Relaxed crystal structures

Ge2As2O7 (P-1), relaxed in r2SCAN:
{"group": "P-1", "cell": {"a": 7.175, "b": 7.501, "c": 13.35, "alpha": 86.63, "beta": 99.2, "gamma": 98.73}, "sites": [["Ge", "2i", 0.0636, 0.0445, 0.3675], ["Ge", "2i", 0.2546, 0.6847, 0.901], ["Ge", "2i", 0.3032, 0.5272, 0.7064], ["Ge", "2i", 0.3305, 0.8867, 0.1051], ["As", "2i", 0.0798, 0.2866, 0.8554], ["As", "2i", 0.0989, 0.6983, 0.5029], ["As", "2i", 0.1827, 0.2366, 0.1662], ["As", "2i", 0.4071, 0.1257, 0.6771], ["O", "2i", 0.0588, 0.2568, 0.4138], ["O", "2i", 0.0728, 0.812, 0.8518], ["O", "2i", 0.0814, 0.4317, 0.7408], ["O", "2i", 0.1527, 0.0924, 0.6727], ["O", "2i", 0.168, 0.4654, 0.9429], ["O", "2i", 0.1685, 0.7082, 0.1473], ["O", "2i", 0.2084, 0.0751, 0.2726], ["O", "2i", 0.1867, 0.9253, 0.4689], ["O", "2i", 0.2196, 0.0809, 0.0773], ["O", "2i", 0.2956, 0.6749, 0.5994], ["O", "2i", 0.4, 0.8088, -0.0026], ["O", "2i", 0.4041, 0.6647, 0.81], ["O", "2i", 0.4418, 0.3669, 0.6827], ["O", "2i", 0.4549, 0.0792, 0.8107]]}

Sn2GeO6 (P42/mnm), relaxed in r2SCAN:
{"group": "P4_2/mnm", "cell": {"a": 4.647, "c": 9.263}, "sites": [["Ge", "2a", 0, 0, 0], ["Sn", "4e", 0, 0, 0.3336], ["O", "4f", 0.292, 0.292, 0], ["O", "8j", 0.3122, 0.3122, 0.3436]]}

CdGeO3 (R-3), relaxed in r2SCAN:
{"group": "R-3", "cell": {"a": 5.111, "c": 15.016}, "sites": [["Cd", "6c", 0, 0, 0.3664], ["Ge", "6c", 0, 0, 0.1595], ["O", "18f", 0.323, 0.0497, 0.2377]]}

Sn2GeO6 (Pbcn), relaxed in r2SCAN:
{"group": "Pbcn", "cell": {"a": 13.857, "b": 5.588, "c": 5.067}, "sites": [["Ge", "4c", 0, 0.1501, 0.25], ["Sn", "8d", 0.1616, 0.6738, 0.2301], ["O", "8d", 0.0835, 0.3749, 0.3913], ["O", "8d", 0.4285, 0.3995, 0.4282], ["O", "8d", 0.758, 0.3992, 0.4431]]}

Sn2GeO6 (P21/c), relaxed in r2SCAN:
{"group": "P2_1/c", "cell": {"a": 7.722, "b": 4.666, "c": 5.557, "beta": 92.77}, "sites": [["Ge", "2a", 0, 0, 0], ["Sn", "4e", 0.3229, -0.0053, 0.3362], ["O", "4e", 0.9121, 0.2895, 0.2193], ["O", "4e", 0.2181, 0.3274, 0.5226], ["O", "4e", 0.5652, 0.3144, 0.8621]]}

Sn2GeO6 (Pbcn), relaxed in r2SCAN:
{"group": "Pbcn", "cell": {"a": 4.589, "b": 16.833, "c": 5.086}, "sites": [["Sn", "4c", 0, 0.0543, 0.25], ["Ge", "4c", 0, 0.3869, 0.25], ["Sn", "4c", 0, 0.7213, 0.25], ["O", "8d", 0.2761, 0.1292, 0.4401], ["O", "8d", 0.256, 0.4597, 0.4086], ["O", "8d", 0.2752, 0.801, 0.413]]}

Sn2GeO6 (P321), relaxed in r2SCAN:
{"group": "P321", "cell": {"a": 8.613, "c": 4.615}, "sites": [["Sn", "3e", 0.3634, 0, 0], ["Sn", "3f", 0.6992, 0, 0.5], ["Ge", "1a", 0, 0, 0], ["Ge", "2d", "1/3", "2/3", 0.4916], ["O", "6g", 0.0914, 0.2103, 0.2222], ["O", "6g", 0.1235, 0.5826, 0.2632], ["O", "6g", 0.2202, 0.4557, 0.7197]]}
